Relaxed surfaces of Hf3AlB8 (P6/mmm)

Miller indices refer to the conventional cell with roughly a = 3.1 Å, c = 13.8 Å. A slab's termination, or an adsorbate's site, needn't be the most stable one. Unless it was free, the lattice is the bulk crystal's, which may come from another functional.

A (0001) slab (2 Al, 16 B and 6 Hf atoms), relaxed in r2SCAN:
24
Lattice="3.0923 0 0 0 5.356 0 0 0 28.8572" pbc="T T F"
Al 0 0 7.739
B 1.546 0.894 9.215
B 0 1.778 9.151
B 0 3.578 9.151
B 1.546 4.462 9.215
Hf 0 0 10.946
Hf 1.546 2.678 10.878
B 1.546 0.896 12.675
B 0 1.788 12.671
B 0 3.568 12.671
B 1.546 4.46 12.675
Hf 0 0 14.431
Hf 1.546 2.678 14.426
B 1.546 0.89 16.186
B 0 1.782 16.182
B 0 3.574 16.182
B 1.546 4.466 16.186
Hf 1.546 2.678 17.911
Hf 0 0 17.979
B 0 1.784 19.642
B 0 3.572 19.642
B 1.546 0.9 19.706
B 1.546 4.456 19.706
Al 1.546 2.678 21.119

A (0001) slab (1 Al, 8 B and 3 Hf atoms), relaxed in r2SCAN with the first 6 atoms held:
12
Lattice="3.0923 0 0 -1.5462 2.678 0 0 0 27.2431" pbc="T T F"
Hf 0 0 10.943
B 1.546 0.893 12.678
B 0 1.785 12.678
Hf 0 0 14.429
B 1.546 0.893 16.179
B 0 1.785 16.179
Al 0 0 7.485
B 1.546 0.893 9.14
B 0 1.785 9.14
Hf 0 0 17.973
B 1.546 0.893 19.601
B 0 1.785 19.601
